Relaxed crystal structures

ScCoGa (Cmcm), relaxed in PBEsol:
{"group": "Cmcm", "cell": {"a": 5.102, "b": 8.432, "c": 8.099}, "sites": [["Sc", "8f", 0, 0.3398, 0.0682], ["Ga", "4a", 0, 0, 0], ["Ga", "4c", 0, 0.8126, 0.25], ["Co", "8g", 0.2463, 0.0765, 0.25]]}

LiScCo2Ga2 (Cmc21), relaxed in PBEsol:
{"group": "Cmc2_1", "cell": {"a": 4.96, "b": 8.356, "c": 8.061}, "sites": [["Sc", "4a", 0, 0.3406, 0.068], ["Li", "4a", 0, 0.3352, 0.4299], ["Ga", "4a", 0, -0.0019, -0.0113], ["Ga", "4a", 0, 0.8077, 0.242], ["Co", "8b", 0.2482, 0.0709, 0.241]]}
